Relaxed structures: Im-3m W(100) on Pca21 ZrO2(100)

5 cells of W(100) on 2 of ZrO2(100), with [012] along [011]; the film is strained by +1.8% and +1.4% in the plane and −1.1% along its normal. The learned potential PET-MAD placed the film on the substrate, for up to three pairs of terminations. DFT then relaxed up to 6 Å on each side of the interface, with the rest of the substrate held and the rest of the film rigid, and the same atoms of each slab alone.

The interface (O56W40Zr28), relaxed in r2SCAN+rVV10:
124
Lattice="5.0641 5.0854 0 -5.0641 5.0854 0 0 0 44.8" pbc="T T F"
O 0.026 3.837 7.261
O 0.026 8.922 7.261
O -2.555 6.23 7.443
O 2.509 6.23 7.443
Zr 1.216 2.555 8.21
Zr 1.216 7.64 8.21
Zr -1.234 5.036 8.367
Zr 3.831 5.036 8.367
O -2.325 3.485 9.066
O 2.74 3.485 9.066
O 0.097 1.267 9.322
O 0.097 6.352 9.322
O 0.111 3.8 9.859
O 0.111 8.885 9.859
O -2.299 5.948 10.188
O 2.765 5.948 10.188
Zr -1.213 2.543 10.807
Zr -1.213 7.628 10.807
Zr -3.875 5.065 11.095
Zr 1.19 5.065 11.095
O -2.859 3.311 11.69
O 2.206 3.311 11.69
O -0.178 1.264 12.109
O -0.178 6.349 12.109
O -0.184 3.803 12.43
O -0.184 8.888 12.43
O -2.889 5.795 12.901
O 2.175 5.795 12.901
Zr 1.179 2.551 13.437
Zr 1.179 7.636 13.437
Zr -1.179 5.094 13.762
Zr 3.885 5.094 13.762
O -2.175 3.252 14.298
O 2.889 3.252 14.298
O 0.195 1.272 14.825
O 0.195 6.357 14.825
O 0.195 3.814 15.01
O 0.195 8.9 15.01
O -2.175 5.795 15.537
O 2.889 5.795 15.537
Zr -1.179 2.551 16.073
Zr -1.179 7.636 16.073
Zr -3.885 5.094 16.398
Zr 1.179 5.094 16.398
O -2.889 3.252 16.934
O 2.175 3.252 16.934
O -0.195 1.272 17.461
O -0.195 6.357 17.461
O -0.195 3.814 17.645
O -0.195 8.9 17.645
O -2.889 5.795 18.173
O 2.175 5.795 18.173
Zr 1.179 2.551 18.709
Zr 1.179 7.636 18.709
Zr -1.179 5.094 19.033
Zr 3.885 5.094 19.033
O -2.175 3.252 19.57
O 2.889 3.252 19.57
O 0.163 1.261 20.026
O 0.184 6.35 20.07
O 0.226 3.817 20.306
O 0.228 8.888 20.297
O -2.241 5.844 20.776
O 2.861 5.788 20.906
Zr -1.096 2.508 21.308
Zr -1.181 7.65 21.306
Zr -3.802 4.968 21.71
Zr 1.128 5.086 21.757
O 2.271 3.3 22.341
O -2.611 3.368 22.36
O -0.091 1.185 22.606
O -0.342 6.282 22.594
O -0.105 3.695 22.963
O -0.206 8.837 22.96
O -2.936 5.667 23.604
O 1.825 5.677 23.73
Zr 1.288 2.383 24.001
Zr 3.706 5.171 24.08
Zr -1.704 4.048 24.252
Zr 0.091 7.204 24.364
O -0.741 2.006 24.792
O 1.743 8.175 24.946
O -1.849 8.251 24.909
O -0.885 5.617 25.312
W -0.241 1.791 26.714
W 3.698 3.906 26.822
W 0.416 5.013 26.822
W -2.54 6.096 26.811
W 1.629 8.009 26.901
W 1.637 2.947 28.282
W -1.392 3.907 28.284
W -4.416 4.925 28.302
W 2.648 5.932 28.261
W -0.365 7.011 28.31
W -0.38 1.905 29.866
W 3.662 3.936 29.905
W 0.625 4.955 29.897
W -2.412 5.971 29.88
W 1.653 7.99 29.929
W 1.643 2.925 31.425
W -1.395 3.932 31.43
W -4.422 4.947 31.43
W 2.665 5.964 31.431
W -0.381 6.986 31.437
W -0.382 1.896 33.022
W 3.669 3.93 33.022
W 0.631 4.947 33.022
W -2.408 5.964 33.022
W 1.644 7.998 33.022
W 1.644 2.913 34.541
W -1.394 3.931 34.541
W -4.433 4.948 34.541
W 2.657 5.965 34.541
W -0.382 6.982 34.541
W -0.38 1.897 36.184
W 3.671 3.931 36.184
W 0.633 4.948 36.184
W -2.406 5.965 36.184
W 1.646 8 36.184
W 1.651 2.913 37.538
W -1.387 3.93 37.538
W -4.426 4.947 37.538
W 2.664 5.965 37.538
W -0.375 6.982 37.538

The strained slab of Im-3m W(100) alone (W40), relaxed in r2SCAN+rVV10:
40
Lattice="5.0641 5.0854 0 -5.0641 5.0854 0 0 0 24" pbc="T T F"
W -0.375 1.891 6.684
W 3.676 3.925 6.684
W 0.638 4.942 6.684
W -2.401 5.96 6.684
W 1.651 7.994 6.684
W 1.648 2.909 8.029
W -1.391 3.926 8.029
W -4.429 4.943 8.029
W 2.661 5.961 8.029
W -0.378 6.978 8.029
W -0.378 1.892 9.676
W 3.673 3.926 9.676
W 0.635 4.943 9.676
W -2.404 5.96 9.676
W 1.648 7.994 9.676
W 1.647 2.909 11.191
W -1.391 3.926 11.191
W -4.429 4.943 11.191
W 2.66 5.96 11.191
W -0.378 6.977 11.191
W -0.378 1.892 12.794
W 3.673 3.926 12.794
W 0.635 4.943 12.794
W -2.404 5.96 12.794
W 1.647 7.994 12.794
W 1.648 2.91 14.313
W -1.391 3.927 14.313
W -4.429 4.944 14.313
W 2.66 5.961 14.313
W -0.378 6.978 14.313
W -0.376 1.894 15.957
W 3.675 3.928 15.957
W 0.636 4.945 15.957
W -2.402 5.962 15.957
W 1.649 7.996 15.957
W 1.655 2.91 17.31
W -1.384 3.927 17.31
W -4.422 4.944 17.31
W 2.668 5.961 17.31
W -0.371 6.978 17.31
